Relaxed structures from a DFT study of an adlayer of CH3CH(CH2)CH3 on Al/Co-terminated CoAl(110)

They can include metastable forms and reference structures, such as a clean host or a free molecule. Learned potentials proposed many of the starting structures, and made any amorphous part.

A slab (Al32C20Co32H45), relaxed in rev-vdW-DF2 with the first 32 atoms held:
129
Lattice="9.8332 0 0 -3.2777 9.2708 0 0 0 25" pbc="T T F"
Al 0 0 6
Co 2.458 0 6
Al 4.917 0 6
Co 7.375 0 6
Co -0.819 2.318 6
Al 1.639 2.318 6
Co 4.097 2.318 6
Al 6.555 2.318 6
Al -1.639 4.635 6
Co 0.819 4.635 6
Al 3.278 4.635 6
Co 5.736 4.635 6
Co -2.458 6.953 6
Al 0 6.953 6
Co 2.458 6.953 6
Al 4.917 6.953 6
Co 0.819 1.159 8.007
Al 3.278 1.159 8.007
Co 5.736 1.159 8.007
Al 8.194 1.159 8.007
Al 0 3.477 8.007
Co 2.458 3.477 8.007
Al 4.917 3.477 8.007
Co 7.375 3.477 8.007
Co -0.819 5.794 8.007
Al 1.639 5.794 8.007
Co 4.097 5.794 8.007
Al 6.555 5.794 8.007
Al -1.639 8.112 8.007
Co 0.819 8.112 8.007
Al 3.278 8.112 8.007
Co 5.736 8.112 8.007
Co 2.44 0.015 10.024
Co -0.807 2.307 9.992
Co 4.101 2.303 9.985
Al 6.579 2.308 10.019
Al -1.634 4.628 9.993
Co 0.83 4.636 9.972
Al 3.292 4.627 9.987
Co 5.749 4.637 9.999
Co 2.469 6.95 9.991
Co 7.364 6.949 10.03
Al -0.005 6.966 10.038
Al 1.636 9.269 9.99
Co 4.103 9.262 10.007
Al 1.655 2.309 10.051
Al 4.938 6.943 10.064
Al 6.552 9.252 10.101
Co 5.752 1.071 11.959
Al 8.204 1.161 12.044
Al 0.144 3.424 11.984
Al 5.024 3.382 11.968
Co 7.478 3.508 11.993
Co 2.585 3.601 12.008
Co -0.817 5.694 11.975
Co 4.076 5.662 12.001
Al 1.598 5.837 11.992
Al 3.375 8.018 12.021
Co 0.906 8.172 11.987
Co 0.808 1.154 12.149
Al 3.268 1.2 12.086
Al 6.553 5.771 12.135
Al -1.617 8.078 12.071
Co 5.722 8.033 12.175
C 4.577 0.336 13.603
H 5.694 0.658 13.642
C 7.937 4.851 13.63
H -0.779 5.198 13.609
C 3.561 4.3 13.695
H 4.159 5.317 13.699
H 1.391 8.472 13.747
H 8.064 3.748 13.818
H 4.355 3.592 14.031
H 3.573 8.251 14.063
C 4.688 8.367 14.104
C 0.629 1.228 14.205
H 1.009 5.747 14.242
H 8.051 0.178 14.268
H 0.247 0.235 14.433
H 1.706 1.195 14.377
H 2.525 6.574 14.636
H 7.024 6.46 14.684
H 3.316 1.69 14.801
H 7.731 2.139 14.797
H 0.141 3.26 14.817
H 1.926 3.614 14.869
C 2.633 4.443 14.938
C 1.867 5.747 14.93
C 4.01 0.846 14.962
H 5.552 4.447 15.027
C 7.449 5.486 14.954
H -0.734 8.515 14.988
C 0.061 2.234 15.226
H 5.006 6.566 15.219
H 5.625 2.229 15.382
H -0.532 6.473 15.521
C 4.995 7.64 15.453
C 8.444 2.025 15.626
H -2.647 8.047 15.554
C 6.393 4.686 15.677
C -0.003 8.984 15.663
C 5.144 1.358 15.841
C -1.22 5.725 15.918
H 1.466 5.965 15.929
H 5.905 0.582 15.96
H 0.72 8.211 15.968
H 8.296 1.03 16.054
H 6.792 3.749 16.067
H -0.658 4.794 16.088
H 2.888 7.733 16.173
C 6.296 8 16.183
C 3.335 4.344 16.301
H 1.942 2.222 16.396
H 8.182 2.741 16.416
H 3.963 3.454 16.397
C 0.859 2.196 16.547
H 3.957 5.222 16.491
H 6.016 5.249 16.54
C 3.913 7.854 16.536
H 2.746 0.059 16.563
H 6.199 8.971 16.678
H 4.785 1.639 16.844
H -1.58 6.082 16.894
H 6.479 7.266 16.982
H 3.997 8.854 16.985
H 0.63 1.28 17.111
H 2.574 4.31 17.095
H 0.582 3.049 17.19
H 4.061 7.134 17.358

A slab (Al32C20Co32H45), relaxed in rev-vdW-DF2 with the first 32 atoms held:
129
Lattice="9.8332 0 0 -3.2777 9.2708 0 0 0 25" pbc="T T F"
Al 0 0 6
Co 2.458 0 6
Al 4.917 0 6
Co 7.375 0 6
Co -0.819 2.318 6
Al 1.639 2.318 6
Co 4.097 2.318 6
Al 6.555 2.318 6
Al -1.639 4.635 6
Co 0.819 4.635 6
Al 3.278 4.635 6
Co 5.736 4.635 6
Co -2.458 6.953 6
Al 0 6.953 6
Co 2.458 6.953 6
Al 4.917 6.953 6
Co 0.819 1.159 8.007
Al 3.278 1.159 8.007
Co 5.736 1.159 8.007
Al 8.194 1.159 8.007
Al 0 3.477 8.007
Co 2.458 3.477 8.007
Al 4.917 3.477 8.007
Co 7.375 3.477 8.007
Co -0.819 5.794 8.007
Al 1.639 5.794 8.007
Co 4.097 5.794 8.007
Al 6.555 5.794 8.007
Al -1.639 8.112 8.007
Co 0.819 8.112 8.007
Al 3.278 8.112 8.007
Co 5.736 8.112 8.007
Co 2.469 0 10.018
Co -0.808 2.317 9.977
Al 1.659 2.318 10.015
Co 4.092 2.301 10.042
Al 6.564 2.313 10.037
Al -1.623 4.638 9.984
Co 0.83 4.648 9.993
Al 3.274 4.63 9.999
Co 5.739 4.627 9.994
Al 4.907 6.949 10.044
Co 7.375 6.944 9.979
Al -0.004 6.957 10.04
Co 2.435 6.965 10.013
Co 4.098 9.266 9.993
Al 6.557 9.256 10.014
Al 4.92 0.023 10.079
Co 0.83 1.148 11.91
Al 8.22 1.152 11.989
Al 5.005 3.425 12.031
Al 0.085 3.461 11.987
Co 2.531 3.488 11.991
Co 7.476 3.552 11.956
Co -0.872 5.738 11.992
Co 4.069 5.694 11.975
Al 6.499 5.826 11.999
Al -1.666 8.072 12.016
Co 0.845 8.11 12.037
Al 3.306 8.108 12.017
Co 5.851 1.239 12.117
Al 1.625 5.802 12.071
Co 5.756 8.096 12.095
Al 3.258 1.113 12.229
C -1.098 4.223 13.619
C 2.866 4.996 13.684
H 2.871 3.862 13.814
H 7.662 3.924 13.797
H -1.115 5.343 13.842
H 3.969 5.252 13.785
H 0.581 7.894 13.807
C 0.441 9.02 13.948
H 0.398 1.602 14.027
C 5.324 2.347 14.053
H 5.127 3.452 14.059
C 5.86 8.028 14.15
H 4.675 0.084 14.349
H 4.33 1.959 14.285
H 6.251 5.167 14.288
H 8.49 1.68 14.385
H 2.624 7.674 14.438
H 4.794 7.988 14.383
H 6.181 9.047 14.379
H 0.781 3.793 14.597
H -1.6 8.856 14.646
H 7.03 0.259 14.745
C -0.361 2.027 14.725
C -0.275 3.546 14.759
H 1.11 5.707 14.801
H 2.276 1.998 14.887
C 2.198 5.602 14.963
H -2.183 7.114 14.974
H 7.119 2.789 15.104
C -0.618 9.126 15.066
C 6.128 5.69 15.25
C 6.568 7.135 15.182
C 6.221 2.198 15.309
C 2.736 6.979 15.28
H 5.072 5.599 15.527
H 3.795 6.93 15.545
C 6.656 0.78 15.634
C 2.532 1.255 15.654
H -0.181 1.593 15.718
H -0.144 7.144 15.892
H 5.813 0.208 16.041
H 6.716 5.152 16.001
H 3.47 1.562 16.125
H 2.169 3.702 16.106
H 2.208 7.398 16.142
C -0.668 4.065 16.15
C 2.428 4.758 16.226
H -0.622 5.163 16.206
C -0.272 8.183 16.226
H 7.449 0.777 16.4
H 1.757 1.275 16.436
H 5.018 3.679 16.43
H 8.146 3.761 16.417
H 3.484 4.81 16.523
C 5.608 2.777 16.601
C 6.343 7.745 16.581
H 6.694 8.785 16.639
H 0.668 8.508 16.696
H 5.268 7.75 16.824
H 0.005 3.654 16.916
H -1.042 8.204 17.008
H 4.965 2.041 17.105
H 1.841 5.168 17.063
H 6.406 3.026 17.321
H 6.855 7.16 17.363

A slab (Al32C24Co32H54), relaxed in rev-vdW-DF2 with the first 32 atoms held:
142
Lattice="9.8332 0 0 -3.2777 9.2708 0 0 0 25" pbc="T T F"
Al 0 0 6
Co 2.458 0 6
Al 4.917 0 6
Co 7.375 0 6
Co -0.819 2.318 6
Al 1.639 2.318 6
Co 4.097 2.318 6
Al 6.555 2.318 6
Al -1.639 4.635 6
Co 0.819 4.635 6
Al 3.278 4.635 6
Co 5.736 4.635 6
Co -2.458 6.953 6
Al 0 6.953 6
Co 2.458 6.953 6
Al 4.917 6.953 6
Co 0.819 1.159 8.007
Al 3.278 1.159 8.007
Co 5.736 1.159 8.007
Al 8.194 1.159 8.007
Al 0 3.477 8.007
Co 2.458 3.477 8.007
Al 4.917 3.477 8.007
Co 7.375 3.477 8.007
Co -0.819 5.794 8.007
Al 1.639 5.794 8.007
Co 4.097 5.794 8.007
Al 6.555 5.794 8.007
Al -1.639 8.112 8.007
Co 0.819 8.112 8.007
Al 3.278 8.112 8.007
Co 5.736 8.112 8.007
Co 2.455 0.001 10.006
Al 4.904 0.016 10.029
Co 7.39 0.015 9.995
Co 4.08 2.319 9.985
Al 6.55 2.324 9.977
Co 9.009 2.301 10.015
Co 0.804 4.632 9.994
Al 3.253 4.641 10.02
Al 8.188 4.642 10.047
Co 5.745 4.655 9.992
Co 2.455 6.968 9.98
Al 4.924 6.965 9.976
Co 7.373 6.951 10.018
Al 0.006 0.011 10.064
Al 1.617 2.31 10.093
Al -0.001 6.977 10.06
Co 5.72 1.282 11.937
Co 4.063 5.929 11.914
Al 3.253 1.198 12.027
Co 7.249 3.448 11.952
Al -0.043 3.471 12.022
Al 4.802 3.576 11.955
Co -0.804 5.831 12.046
Al 1.626 5.817 11.974
Co 5.641 8.096 11.954
Al 3.183 8.211 11.987
Al 8.18 1.155 12.132
Co 2.429 3.512 12.076
Al 6.551 5.776 12.135
Al -1.656 8.122 12.053
Co 0.832 8.229 12.116
Co 0.743 1.07 12.203
C 6.908 2.087 13.625
H 4.187 6.436 13.591
C 5.316 6.661 13.637
H 5.336 7.819 13.624
H 5.827 1.76 13.732
H 6.796 3.228 13.661
C 3.317 2.955 13.947
H 3.288 1.86 14.048
H 4.411 3.145 14.027
C -1.172 6.299 14.021
H 0.463 3.913 14.072
H 1.314 6.847 14.07
C 1.609 7.896 14.098
H 1.98 5.204 14.201
H 7.593 6.183 14.175
H -0.996 7.377 14.163
H 2.707 7.832 14.181
H 2.172 0.384 14.375
C 1.144 0.755 14.396
H 1.176 1.844 14.366
H -1.274 3.721 14.351
H 4.439 8.838 14.507
H 8.677 1.776 14.82
C -0.349 4.078 14.799
H 6.918 4.635 14.857
H 3.576 5.428 14.852
H 4.704 1.248 14.97
C 7.596 1.669 14.955
H 5.196 4.296 15.001
C 2.605 5.003 15.073
C 5.676 6.384 15.137
C -0.449 5.535 15.152
H 0.56 5.929 15.2
H 6.226 0.088 15.267
C 7.292 0.239 15.254
C 2.717 3.529 15.259
H 6.583 6.964 15.305
H 1.715 3.114 15.367
C 6.001 4.937 15.363
H -0.034 8.119 15.366
C 1.011 8.412 15.445
H 6.072 9.102 15.491
C 0.483 0.271 15.723
H -0.108 3.475 15.671
C 4.274 0.633 15.756
H -1.709 7.662 15.825
H 3.246 0.963 15.903
H 3.776 7.251 15.884
H 2.21 5.492 15.961
C 7.153 2.426 16.221
H 6.073 2.583 16.209
H 4.393 9.249 16.242
C 4.697 6.816 16.259
H 7.647 3.386 16.359
H 6.111 4.743 16.434
C -2.026 8.468 16.475
H -0.369 2.163 16.585
C 3.375 3.299 16.65
C -0.927 5.634 16.631
H 4.821 0.861 16.68
H 4.465 3.358 16.652
C 0.281 1.33 16.829
H 7.837 5.465 16.779
H 1.498 6.695 16.832
C 1.503 7.785 16.779
H 4.41 5.959 16.883
H 5.173 7.547 16.927
H -1.142 8.883 16.98
H 7.374 1.818 17.11
H 3.1 2.35 17.115
H -0.68 6.588 17.097
H 2.503 8.144 17.05
H 1.249 1.736 17.154
H -0.389 4.863 17.21
H 3.011 4.089 17.327
H -2.656 8.032 17.266
H 0.827 8.14 17.574
H -0.165 0.837 17.71

A slab (Al32C24Co32H54), relaxed in rev-vdW-DF2 with the first 32 atoms held:
142
Lattice="9.8332 0 0 -3.2777 9.2708 0 0 0 25" pbc="T T F"
Al 0 0 6
Co 2.458 0 6
Al 4.917 0 6
Co 7.375 0 6
Co -0.819 2.318 6
Al 1.639 2.318 6
Co 4.097 2.318 6
Al 6.555 2.318 6
Al -1.639 4.635 6
Co 0.819 4.635 6
Al 3.278 4.635 6
Co 5.736 4.635 6
Co -2.458 6.953 6
Al 0 6.953 6
Co 2.458 6.953 6
Al 4.917 6.953 6
Co 0.819 1.159 8.007
Al 3.278 1.159 8.007
Co 5.736 1.159 8.007
Al 8.194 1.159 8.007
Al 0 3.477 8.007
Co 2.458 3.477 8.007
Al 4.917 3.477 8.007
Co 7.375 3.477 8.007
Co -0.819 5.794 8.007
Al 1.639 5.794 8.007
Co 4.097 5.794 8.007
Al 6.555 5.794 8.007
Al -1.639 8.112 8.007
Co 0.819 8.112 8.007
Al 3.278 8.112 8.007
Co 5.736 8.112 8.007
Co 7.382 0.015 9.987
Al 1.64 2.323 10.023
Co 4.094 2.311 9.993
Al 6.552 2.319 9.981
Co 9.009 2.307 9.992
Co 0.814 4.644 9.999
Al 3.263 4.651 10.016
Co 5.75 4.652 9.993
Co -2.452 6.938 10.029
Co 2.43 6.966 9.992
Al 4.911 6.956 9.971
Co -0.821 9.263 10.004
Al 6.553 9.263 10.022
Al 4.891 0.006 10.062
Al -1.632 4.65 10.065
Al -0.013 6.959 10.135
Co 7.266 3.456 11.938
Co 4.057 5.93 11.929
Co 5.636 8.087 11.921
Co 0.821 1.139 11.981
Co 5.724 1.282 11.966
Al -0.021 3.456 11.994
Co 2.429 3.503 11.998
Al 4.806 3.571 11.965
Al 1.606 5.809 12.04
Al 3.19 8.218 11.969
Al 3.258 1.181 12.064
Al 8.195 1.16 12.103
Al 6.534 5.782 12.132
Al -1.65 8.101 12.064
Co -0.87 5.712 12.233
Co 0.841 8.189 12.286
H 6.996 3.249 13.64
C 5.245 6.706 13.603
H 5.228 7.858 13.624
H 5.923 1.805 13.727
C 7.031 2.1 13.664
H 4.123 6.503 13.657
C 3.263 2.971 13.844
C 0.492 1.246 13.962
H 3.291 1.871 14.01
H 4.337 3.191 14.007
H 9.357 0.749 14.087
H -0.994 8.119 14.091
H 0.317 2.295 14.241
H -2.788 8.078 14.184
H 1.151 5.06 14.311
H 2.845 5.546 14.3
H 0.805 6.895 14.368
H 2.408 7.601 14.442
C 1.337 7.846 14.447
H -0.658 4.011 14.454
H 5.833 4.142 14.519
H 7.624 4.779 14.549
C -1.147 4.977 14.632
C -1.876 8.37 14.707
H 4.842 8.995 14.835
C 2.095 4.99 14.866
C 1.346 0.567 15.035
H 2.366 0.958 15.043
C 5.745 6.257 15.003
H 6.826 6.353 15.037
H 3.111 9.251 14.967
C 7.552 1.781 15.099
H 8.618 2.008 15.125
H 1.573 2.967 15.073
C 2.495 3.544 15.06
H 4.292 4.759 15.123
C 5.365 4.833 15.223
C 7.356 0.313 15.346
H 4.476 1.236 15.301
H -1.782 7.737 15.583
H 1.965 5.499 15.819
C 0.958 8.401 15.858
H 0.01 6.239 15.953
H 4.06 7.138 16.043
H -0.109 8.213 15.966
C -0.733 5.448 16.073
C 4.428 0.6 16.191
H 0.485 3.622 16.233
H 7.34 3.606 16.239
H 5.622 4.532 16.235
C 5.133 6.985 16.204
C 7.008 2.573 16.286
H 7.412 0.082 16.415
H 5.923 2.554 16.376
H 5.606 7.943 16.417
C 0.791 0.758 16.459
H 4.125 2.964 16.474
C 3.116 3.37 16.484
H 9.619 0.331 16.563
H 0.717 1.812 16.746
H 5.342 0.758 16.768
H 3.604 0.937 16.827
C -0.054 4.314 16.873
H -2.291 6.903 16.869
H 3.167 4.336 17.006
H 2.503 2.706 17.105
C -1.755 5.983 17.107
H 5.241 6.367 17.107
H 1.455 6.589 17.103
C 1.599 7.672 17.069
H 2.675 7.875 17.138
H 1.442 0.253 17.193
H 7.426 2.128 17.206
H -0.794 3.731 17.436
H 7.325 5.226 17.365
H 0.655 4.722 17.613
H -1.192 6.191 18.033
H 1.139 8.08 17.986

A slab (Al32C24Co32H54), relaxed in rev-vdW-DF2 with the first 32 atoms held:
142
Lattice="9.8332 0 0 -3.2777 9.2708 0 0 0 25" pbc="T T F"
Al 0 0 6
Co 2.458 0 6
Al 4.917 0 6
Co 7.375 0 6
Co -0.819 2.318 6
Al 1.639 2.318 6
Co 4.097 2.318 6
Al 6.555 2.318 6
Al -1.639 4.635 6
Co 0.819 4.635 6
Al 3.278 4.635 6
Co 5.736 4.635 6
Co -2.458 6.953 6
Al 0 6.953 6
Co 2.458 6.953 6
Al 4.917 6.953 6
Co 0.819 1.159 8.007
Al 3.278 1.159 8.007
Co 5.736 1.159 8.007
Al 8.194 1.159 8.007
Al 0 3.477 8.007
Co 2.458 3.477 8.007
Al 4.917 3.477 8.007
Co 7.375 3.477 8.007
Co -0.819 5.794 8.007
Al 1.639 5.794 8.007
Co 4.097 5.794 8.007
Al 6.555 5.794 8.007
Al -1.639 8.112 8.007
Co 0.819 8.112 8.007
Al 3.278 8.112 8.007
Co 5.736 8.112 8.007
Co 7.383 0.015 9.995
Co 4.09 2.325 9.969
Al 6.562 2.327 9.967
Co 9.009 2.318 10.016
Co 0.824 4.639 10.006
Al 3.26 4.645 10.032
Co 5.749 4.65 9.988
Co 2.445 6.941 9.996
Co 7.377 6.935 10.025
Al 4.912 6.956 9.986
Co -0.838 9.269 9.99
Al 1.615 9.263 10.015
Al 9.821 0.007 10.056
Al 1.634 2.343 10.06
Al -1.631 4.649 10.063
Al -0.012 6.945 10.076
Co 5.7 1.272 11.896
Co 7.267 3.454 11.943
Co 4.066 5.892 11.942
Al 3.265 1.173 11.959
Al -0.016 3.509 12.036
Al 4.823 3.559 11.957
Al -1.686 8.14 12.012
Co 5.6 8.079 11.964
Al 3.165 8.197 11.965
Co 0.821 1.217 12.052
Al 8.179 1.154 12.137
Co 2.484 3.58 12.136
Al 1.605 5.817 12.095
Al 6.522 5.783 12.118
Co 0.785 8.109 12.055
Co -0.84 5.787 12.174
H 5.744 1.77 13.544
C 6.861 2.07 13.607
H 6.754 3.221 13.605
C 5.309 6.624 13.708
H 5.104 7.74 13.711
H 4.25 6.197 13.758
C 1.656 7.475 13.91
C 0.405 1.774 14.007
H 2.75 7.631 14.037
H 3.436 0.505 14.087
H 2.853 2.237 14.103
H 0.694 2.831 14.15
H 1.576 6.376 14.076
H -1.339 8.548 14.138
H 9.16 1.776 14.158
H 4.314 3.12 14.222
C 3.222 3.261 14.15
H -1.353 4.318 14.231
H -1.712 6.046 14.195
C -0.914 5.311 14.336
H 6.745 8.459 14.299
H 8.495 0.038 14.748
H 5.067 0.754 14.668
C -2.181 8.77 14.812
H 3.493 8.947 14.848
C 4.112 0.314 14.927
H 5.147 4.323 14.991
H 6.91 4.402 14.95
H 6.981 6.647 15.04
C 7.215 1.752 15.094
C 5.948 6.318 15.104
H -0.029 7.674 15.145
C 0.969 8.112 15.13
C 1.045 0.961 15.155
H 2.069 1.307 15.233
H 2.98 5.969 15.181
C 7.567 0.304 15.254
H 8.1 2.356 15.31
H 1.59 3.777 15.386
C 6.013 4.841 15.386
C 2.676 3.808 15.503
H 0.717 5.679 15.744
H -2.043 8.165 15.705
H 3.743 0.807 15.824
H -0.15 3.229 15.803
C -0.339 5.399 15.785
H 5.329 2.612 15.871
C 3.037 5.205 15.953
C 6.209 2.085 16.222
H 7.661 0.061 16.315
C 5.399 7.078 16.331
H 4.328 7.27 16.285
H 4.031 5.216 16.388
C -0.428 4.04 16.469
H 6.059 4.654 16.466
C 1.576 7.935 16.544
H 5.912 8.031 16.469
C 0.504 1.093 16.607
H 2.647 8.15 16.579
H 9.257 0.963 16.704
H 5.857 1.176 16.723
H -0.91 7.381 16.72
H 2.864 1.93 16.774
C 3.016 3.009 16.799
H 8.38 3.856 16.823
H 2.37 5.483 16.776
C -1.018 6.303 16.847
H -2.082 6.064 16.945
H 6.693 2.701 16.994
H 1.422 6.949 16.975
H 0.759 2.042 17.071
H 4.048 3.2 17.115
H 0.983 0.312 17.222
H 5.58 6.49 17.244
H 1.084 8.649 17.224
H 0.225 4.01 17.355
H 2.378 3.399 17.609
H -0.558 6.071 17.822

A slab (Al32C24Co32H54), relaxed in rev-vdW-DF2 with the first 32 atoms held:
142
Lattice="9.8332 0 0 -3.2777 9.2708 0 0 0 25" pbc="T T F"
Al 0 0 6
Co 2.458 0 6
Al 4.917 0 6
Co 7.375 0 6
Co -0.819 2.318 6
Al 1.639 2.318 6
Co 4.097 2.318 6
Al 6.555 2.318 6
Al -1.639 4.635 6
Co 0.819 4.635 6
Al 3.278 4.635 6
Co 5.736 4.635 6
Co -2.458 6.953 6
Al 0 6.953 6
Co 2.458 6.953 6
Al 4.917 6.953 6
Co 0.819 1.159 8.007
Al 3.278 1.159 8.007
Co 5.736 1.159 8.007
Al 8.194 1.159 8.007
Al 0 3.477 8.007
Co 2.458 3.477 8.007
Al 4.917 3.477 8.007
Co 7.375 3.477 8.007
Co -0.819 5.794 8.007
Al 1.639 5.794 8.007
Co 4.097 5.794 8.007
Al 6.555 5.794 8.007
Al -1.639 8.112 8.007
Co 0.819 8.112 8.007
Al 3.278 8.112 8.007
Co 5.736 8.112 8.007
Co 2.453 0.011 10.01
Al 4.9 0.01 10.033
Co 7.391 0.014 9.992
Co 4.084 2.308 9.991
Al 6.55 2.318 9.983
Co 9.007 2.306 10.016
Co 0.798 4.631 9.998
Al 3.251 4.629 10.018
Co 5.741 4.65 9.995
Co 7.364 6.949 10.006
Co 2.447 6.961 9.973
Al 4.919 6.961 9.969
Al 0.002 0.019 10.07
Al 1.618 2.313 10.082
Al 8.181 4.639 10.057
Al -0.006 6.975 10.058
Co 5.726 1.253 11.945
Co 4.059 5.905 11.904
Co 5.638 8.074 11.949
Co 7.238 3.433 11.96
Al -0.053 3.479 12.041
Al 4.806 3.558 11.967
Co -0.82 5.841 12.048
Al 1.625 5.806 11.966
Al -1.665 8.117 11.995
Al 3.186 8.194 11.956
Al 8.206 1.142 12.136
Al 3.265 1.189 12.062
Co 2.426 3.473 12.064
Al 6.54 5.776 12.147
Co 0.834 8.214 12.144
Co 0.783 1.168 12.217
H 4.094 6.397 13.552
C 5.215 6.685 13.617
H 5.123 7.835 13.608
C 6.962 1.974 13.666
H 6.772 3.094 13.705
H 5.904 1.568 13.778
C 3.275 2.84 13.925
H 4.37 2.99 14.046
C -1.275 6.376 14.006
H 3.19 1.742 14.081
H 0.313 3.918 14.112
H 1.774 5.135 14.104
H 1.111 6.885 14.11
H 1.887 0.021 14.175
H 7.48 6.336 14.151
H -1.036 7.438 14.18
C 1.505 7.898 14.177
H 8.395 3.799 14.258
H 2.591 7.734 14.259
H -3.09 9.047 14.302
C 0.946 0.557 14.384
H 3.397 5.396 14.694
C -0.538 4.116 14.78
H 6.82 4.641 14.763
H 8.741 1.898 14.878
H 5.092 4.302 14.861
C 2.445 4.947 14.948
H 3.524 8.942 14.887
C 7.687 1.634 15.012
H 5.286 8.931 14.968
C -0.617 5.57 15.14
C 5.558 6.369 15.111
H 4.571 1.335 15.173
H 1.601 3.022 15.179
C 2.593 3.473 15.154
H 0.4 5.935 15.223
C 7.668 0.159 15.325
C 5.896 4.917 15.271
H 6.448 6.969 15.33
H -0.123 8.445 15.435
C 0.969 8.457 15.527
H -0.391 3.49 15.652
H 2.066 5.438 15.843
C 1.188 0.827 15.939
H 3.662 7.231 15.877
C 4.657 0.578 15.95
H 2.244 1.101 15.984
H -1.895 7.924 15.994
H 6.062 2.606 16.12
C 7.129 2.415 16.224
C 4.543 6.708 16.233
H 5.677 0.569 16.319
H 5.987 4.666 16.331
H 7.631 3.37 16.371
H 4.356 9.265 16.408
C 3.221 3.298 16.564
H 4.309 3.406 16.574
C -1.156 5.698 16.59
C -2.212 8.739 16.64
H 7.608 5.508 16.701
H 4.194 5.801 16.737
H 4.047 0.883 16.807
H 0.653 2.834 16.801
H 1.157 6.577 16.787
C 1.314 7.654 16.818
C 0.475 1.765 16.933
H 6.582 8.551 16.944
H 9.233 1.583 16.989
H 2.985 2.346 17.038
H -0.953 6.672 17.03
H 5.022 7.33 17.003
H 2.353 7.837 17.121
H 7.257 1.843 17.155
H 2.813 4.077 17.229
H -0.628 4.96 17.219
H 0.685 8.044 17.635
H -1.6 8.716 17.558
H 0.876 1.526 17.933
